Relaxed structures from a DFT study of atomic H adsorbed on Co(0001)

They can include metastable forms and reference structures, such as a clean host or a free molecule. Learned potentials proposed many of the starting structures, and made any amorphous part.

A slab (Co64H, net moment 103.8 μB), relaxed in rev-vdW-DF2 with the first 32 atoms held:
65
Lattice="9.913 0 0 -4.9565 8.5849 0 0 0 20" pbc="T T F"
Co 0 1.431 6
Co 2.478 1.431 6
Co 4.957 1.431 6
Co 7.435 1.431 6
Co -1.239 3.577 6
Co 1.239 3.577 6
Co 3.717 3.577 6
Co 6.196 3.577 6
Co -2.478 5.723 6
Co 0 5.723 6
Co 2.478 5.723 6
Co 4.957 5.723 6
Co -3.717 7.87 6
Co -1.239 7.87 6
Co 1.239 7.87 6
Co 3.717 7.87 6
Co 1.239 0.715 8.001
Co 3.717 0.715 8.001
Co 6.196 0.715 8.001
Co 8.674 0.715 8.001
Co 0 2.862 8.001
Co 2.478 2.862 8.001
Co 4.957 2.862 8.001
Co 7.435 2.862 8.001
Co -1.239 5.008 8.001
Co 1.239 5.008 8.001
Co 3.717 5.008 8.001
Co 6.196 5.008 8.001
Co -2.478 7.154 8.001
Co 0 7.154 8.001
Co 2.478 7.154 8.001
Co 4.957 7.154 8.001
Co 0.01 1.425 10.045
Co 2.487 1.425 10.046
Co 4.963 1.425 10.044
Co 7.443 1.426 10.04
Co -1.231 3.572 10.04
Co 1.248 3.572 10.038
Co 3.726 3.572 10.038
Co 6.203 3.573 10.04
Co -2.47 5.721 10.044
Co 0.009 5.718 10.037
Co 2.487 5.718 10.041
Co 4.965 5.718 10.038
Co -3.708 7.865 10.046
Co -1.231 7.865 10.047
Co 1.248 7.864 10.037
Co 3.727 7.865 10.038
Co 1.237 0.717 12.007
Co 3.731 0.718 12.008
Co 6.2 0.711 11.98
Co 8.68 0.712 11.98
Co 0.006 2.858 11.98
Co 2.484 2.868 11.979
Co 4.961 2.858 11.981
Co 7.44 2.859 11.983
Co -1.232 5.006 11.98
Co 1.244 5.004 11.979
Co 3.724 5.004 11.979
Co 6.201 5.006 11.981
Co -2.474 7.141 12.008
Co 0.014 7.146 11.979
Co 4.954 7.146 11.979
Co 2.484 7.151 11.979
H -2.469 8.58 12.985

A slab (Co64H, net moment 104 μB), relaxed in rev-vdW-DF2 with the first 32 atoms held:
65
Lattice="9.913 0 0 -4.9565 8.5849 0 0 0 20" pbc="T T F"
Co 0 1.431 6
Co 2.478 1.431 6
Co 4.957 1.431 6
Co 7.435 1.431 6
Co -1.239 3.577 6
Co 1.239 3.577 6
Co 3.717 3.577 6
Co 6.196 3.577 6
Co -2.478 5.723 6
Co 0 5.723 6
Co 2.478 5.723 6
Co 4.957 5.723 6
Co -3.717 7.87 6
Co -1.239 7.87 6
Co 1.239 7.87 6
Co 3.717 7.87 6
Co 1.239 0.715 8.001
Co 3.717 0.715 8.001
Co 6.196 0.715 8.001
Co 8.674 0.715 8.001
Co 0 2.862 8.001
Co 2.478 2.862 8.001
Co 4.957 2.862 8.001
Co 7.435 2.862 8.001
Co -1.239 5.008 8.001
Co 1.239 5.008 8.001
Co 3.717 5.008 8.001
Co 6.196 5.008 8.001
Co -2.478 7.154 8.001
Co 0 7.154 8.001
Co 2.478 7.154 8.001
Co 4.957 7.154 8.001
Co 0.007 1.425 10.047
Co 2.486 1.425 10.046
Co 4.967 1.425 10.047
Co 7.446 1.426 10.047
Co -1.229 3.572 10.045
Co 1.249 3.571 10.045
Co 3.727 3.573 10.046
Co 6.205 3.571 10.044
Co -2.468 5.717 10.044
Co 0.01 5.717 10.045
Co 2.487 5.72 10.047
Co 4.968 5.719 10.048
Co -3.708 7.862 10.048
Co -1.229 7.864 10.044
Co 1.249 7.862 10.047
Co 3.727 7.864 10.05
Co 1.254 0.716 11.988
Co 3.724 0.709 11.989
Co 6.194 0.716 11.988
Co 8.681 0.717 12.016
Co 0.005 2.856 11.984
Co 2.484 2.859 11.989
Co 4.965 2.859 11.989
Co 7.444 2.856 11.983
Co -1.231 5.003 11.987
Co 1.247 5.006 11.984
Co 3.725 4.995 11.988
Co 6.203 5.007 11.984
Co -2.473 7.148 11.984
Co 0.009 7.149 11.983
Co 2.48 7.147 12.016
Co 4.968 7.148 12.016
H 3.721 7.868 13.013

A slab (Co64H, net moment 103.8 μB), relaxed in rev-vdW-DF2 with the first 32 atoms held:
65
Lattice="9.913 0 0 -4.9565 8.5849 0 0 0 20" pbc="T T F"
Co 0 1.431 6
Co 2.478 1.431 6
Co 4.957 1.431 6
Co 7.435 1.431 6
Co -1.239 3.577 6
Co 1.239 3.577 6
Co 3.717 3.577 6
Co 6.196 3.577 6
Co -2.478 5.723 6
Co 0 5.723 6
Co 2.478 5.723 6
Co 4.957 5.723 6
Co -3.717 7.87 6
Co -1.239 7.87 6
Co 1.239 7.87 6
Co 3.717 7.87 6
Co 1.239 0.715 8.001
Co 3.717 0.715 8.001
Co 6.196 0.715 8.001
Co 8.674 0.715 8.001
Co 0 2.862 8.001
Co 2.478 2.862 8.001
Co 4.957 2.862 8.001
Co 7.435 2.862 8.001
Co -1.239 5.008 8.001
Co 1.239 5.008 8.001
Co 3.717 5.008 8.001
Co 6.196 5.008 8.001
Co -2.478 7.154 8.001
Co 0 7.154 8.001
Co 2.478 7.154 8.001
Co 4.957 7.154 8.001
Co 0.009 1.429 10.044
Co 2.488 1.426 10.037
Co 4.966 1.426 10.041
Co 7.444 1.426 10.038
Co -1.23 3.573 10.046
Co 1.247 3.573 10.047
Co 3.727 3.572 10.037
Co 6.205 3.572 10.038
Co -2.468 5.718 10.045
Co 0.009 5.718 10.046
Co 2.485 5.717 10.044
Co 4.966 5.719 10.04
Co -3.709 7.865 10.04
Co -1.23 7.864 10.038
Co 1.248 7.865 10.038
Co 3.726 7.866 10.04
Co 1.247 0.714 11.98
Co 3.724 0.712 11.979
Co 6.203 0.712 11.979
Co 8.68 0.714 11.98
Co 0.005 2.849 12.008
Co 2.493 2.854 11.979
Co 4.963 2.859 11.979
Co 7.433 2.853 11.979
Co -1.241 5.01 12.007
Co 1.254 5.011 12.008
Co 3.723 5.003 11.98
Co 6.203 5.005 11.98
Co -2.471 7.151 11.98
Co 0.007 7.161 11.979
Co 2.483 7.151 11.98
Co 4.962 7.152 11.983
H 0.01 4.288 12.984
